Relaxed structures from a DFT study of Ga on Ta's site in Ta (Im-3m)

They can include metastable forms and reference structures, such as a clean host or a free molecule. Learned potentials proposed many of the starting structures, and made any amorphous part.

A periodic cell (GaTa215), relaxed in r2SCAN:
216
Lattice="-9.9163 9.9163 9.9163 9.9163 -9.9163 9.9163 9.9163 9.9163 -9.9163" pbc="T T T"
Ta 8.257 8.257 -8.257
Ta 6.606 6.606 -6.606
Ta 9.916 6.616 -6.616
Ta 6.616 9.916 -6.616
Ta 4.958 4.958 -4.958
Ta 8.267 4.96 -4.96
Ta 11.566 4.96 -4.96
Ta 4.96 8.267 -4.96
Ta 8.267 8.267 -4.97
Ta 4.96 11.566 -4.96
Ta 3.31 3.31 -3.31
Ta 6.606 3.302 -3.302
Ta 9.916 3.306 -3.306
Ta 13.226 3.302 -3.302
Ta 3.302 6.606 -3.302
Ta 6.614 6.614 -3.31
Ta 9.916 6.613 -3.309
Ta 3.306 9.916 -3.306
Ta 6.613 9.916 -3.309
Ta 3.302 13.226 -3.302
Ta 1.659 1.659 -1.659
Ta 8.263 1.654 -1.654
Ta 11.57 1.654 -1.654
Ta 8.263 4.958 -1.653
Ta 11.57 4.958 -1.653
Ta 1.654 8.263 -1.654
Ta 4.958 8.263 -1.653
Ta 8.263 8.263 -1.654
Ta 1.654 11.57 -1.654
Ta 4.958 11.57 -1.653
Ta 4.947 1.649 -1.649
Ta 14.886 1.649 -1.649
Ta 1.649 4.947 -1.649
Ta 4.957 4.957 -1.649
Ta 1.649 14.886 -1.649
Ga 0 0 0
Ta 3.305 0 0
Ta 6.624 0 0
Ta 9.916 0 0
Ta 13.209 0 0
Ta 16.527 0 0
Ta 0 3.305 0
Ta 3.301 3.301 0
Ta 6.608 3.303 0
Ta 9.916 3.306 0
Ta 13.225 3.303 0
Ta 0 6.624 0
Ta 3.303 6.608 0
Ta 6.611 6.611 0
Ta 9.916 6.61 0
Ta 0 9.916 0
Ta 3.306 9.916 0
Ta 6.61 9.916 0
Ta 0 13.209 0
Ta 3.303 13.225 0
Ta 0 16.527 0
Ta 4.947 -1.649 1.649
Ta 14.886 -1.649 1.649
Ta 4.947 1.649 1.649
Ta 14.886 1.649 1.649
Ta -1.649 4.947 1.649
Ta 1.649 4.947 1.649
Ta 4.957 4.957 1.649
Ta -1.649 14.886 1.649
Ta 1.649 14.886 1.649
Ta 1.659 -1.659 1.659
Ta 8.263 -1.654 1.654
Ta 11.57 -1.654 1.654
Ta -1.659 1.659 1.659
Ta 1.659 1.659 1.659
Ta 8.263 1.654 1.654
Ta 11.57 1.654 1.654
Ta 8.263 4.958 1.653
Ta 11.57 4.958 1.653
Ta -1.654 8.263 1.654
Ta 1.654 8.263 1.654
Ta 4.958 8.263 1.653
Ta 8.263 8.263 1.654
Ta -1.654 11.57 1.654
Ta 1.654 11.57 1.654
Ta 4.958 11.57 1.653
Ta 3.31 -3.31 3.31
Ta 6.606 -3.302 3.302
Ta 9.916 -3.306 3.306
Ta 13.226 -3.302 3.302
Ta 0 0 3.305
Ta 3.301 0 3.301
Ta 6.608 0 3.303
Ta 9.916 0 3.306
Ta 13.225 0 3.303
Ta -3.31 3.31 3.31
Ta 0 3.301 3.301
Ta 3.31 3.31 3.31
Ta 6.606 3.302 3.302
Ta 9.916 3.306 3.306
Ta 13.226 3.302 3.302
Ta -3.302 6.606 3.302
Ta 0 6.608 3.303
Ta 3.302 6.606 3.302
Ta 6.614 6.614 3.31
Ta 9.916 6.613 3.309
Ta -3.306 9.916 3.306
Ta 0 9.916 3.306
Ta 3.306 9.916 3.306
Ta 6.613 9.916 3.309
Ta -3.302 13.226 3.302
Ta 0 13.225 3.303
Ta 3.302 13.226 3.302
Ta 1.649 -1.649 4.947
Ta -1.649 1.649 4.947
Ta 1.649 1.649 4.947
Ta 4.958 -4.958 4.958
Ta 8.267 -4.96 4.96
Ta 11.566 -4.96 4.96
Ta 8.263 -1.653 4.958
Ta 11.57 -1.653 4.958
Ta 4.957 -1.649 4.957
Ta 4.957 1.649 4.957
Ta 8.263 1.653 4.958
Ta 11.57 1.653 4.958
Ta -4.958 4.958 4.958
Ta -1.649 4.957 4.957
Ta 1.649 4.957 4.957
Ta 4.958 4.958 4.958
Ta 8.267 4.96 4.96
Ta 11.566 4.96 4.96
Ta -4.96 8.267 4.96
Ta -1.653 8.263 4.958
Ta 1.653 8.263 4.958
Ta 4.96 8.267 4.96
Ta 8.267 8.267 4.97
Ta -4.96 11.566 4.96
Ta -1.653 11.57 4.958
Ta 1.653 11.57 4.958
Ta 4.96 11.566 4.96
Ta 6.606 -6.606 6.606
Ta 9.916 -6.616 6.616
Ta 3.302 -3.302 6.606
Ta 6.614 -3.31 6.614
Ta 9.916 -3.309 6.613
Ta 0 0 6.624
Ta 3.303 0 6.608
Ta 6.611 0 6.611
Ta 9.916 0 6.61
Ta -3.302 3.302 6.606
Ta 0 3.303 6.608
Ta 3.302 3.302 6.606
Ta 6.614 3.31 6.614
Ta 9.916 3.309 6.613
Ta -6.606 6.606 6.606
Ta -3.31 6.614 6.614
Ta 0 6.611 6.611
Ta 3.31 6.614 6.614
Ta 6.606 6.606 6.606
Ta 9.916 6.616 6.616
Ta -6.616 9.916 6.616
Ta -3.309 9.916 6.613
Ta 0 9.916 6.61
Ta 3.309 9.916 6.613
Ta 6.616 9.916 6.616
Ta 8.257 -8.257 8.257
Ta 4.96 -4.96 8.267
Ta 8.267 -4.97 8.267
Ta 1.654 -1.654 8.263
Ta 4.958 -1.653 8.263
Ta 8.263 -1.654 8.263
Ta -1.654 1.654 8.263
Ta 1.654 1.654 8.263
Ta 4.958 1.653 8.263
Ta 8.263 1.654 8.263
Ta -4.96 4.96 8.267
Ta -1.653 4.958 8.263
Ta 1.653 4.958 8.263
Ta 4.96 4.96 8.267
Ta 8.267 4.97 8.267
Ta -8.257 8.257 8.257
Ta -4.97 8.267 8.267
Ta -1.654 8.263 8.263
Ta 1.654 8.263 8.263
Ta 4.97 8.267 8.267
Ta 8.257 8.257 8.257
Ta 6.616 -6.616 9.916
Ta 3.306 -3.306 9.916
Ta 6.613 -3.309 9.916
Ta 0 0 9.916
Ta 3.306 0 9.916
Ta 6.61 0 9.916
Ta -3.306 3.306 9.916
Ta 0 3.306 9.916
Ta 3.306 3.306 9.916
Ta 6.613 3.309 9.916
Ta -6.616 6.616 9.916
Ta -3.309 6.613 9.916
Ta 0 6.61 9.916
Ta 3.309 6.613 9.916
Ta 6.616 6.616 9.916
Ta 4.96 -4.96 11.566
Ta 1.654 -1.654 11.57
Ta 4.958 -1.653 11.57
Ta -1.654 1.654 11.57
Ta 1.654 1.654 11.57
Ta 4.958 1.653 11.57
Ta -4.96 4.96 11.566
Ta -1.653 4.958 11.57
Ta 1.653 4.958 11.57
Ta 4.96 4.96 11.566
Ta 3.302 -3.302 13.226
Ta 0 0 13.209
Ta 3.303 0 13.225
Ta -3.302 3.302 13.226
Ta 0 3.303 13.225
Ta 3.302 3.302 13.226
Ta 1.649 -1.649 14.886
Ta -1.649 1.649 14.886
Ta 1.649 1.649 14.886
Ta 0 0 16.527
